Relaxed crystal structures

Rh2WO6 (P42/mnm), relaxed in PBEsol:
{"group": "P4_2/mnm", "cell": {"a": 4.619, "c": 8.972}, "sites": [["Rh", "4e", 0, 0, 0.3302], ["W", "2a", 0, 0, 0], ["O", "4f", 0.3006, 0.3006, 0], ["O", "8j", 0.3008, 0.3008, 0.3433]]}
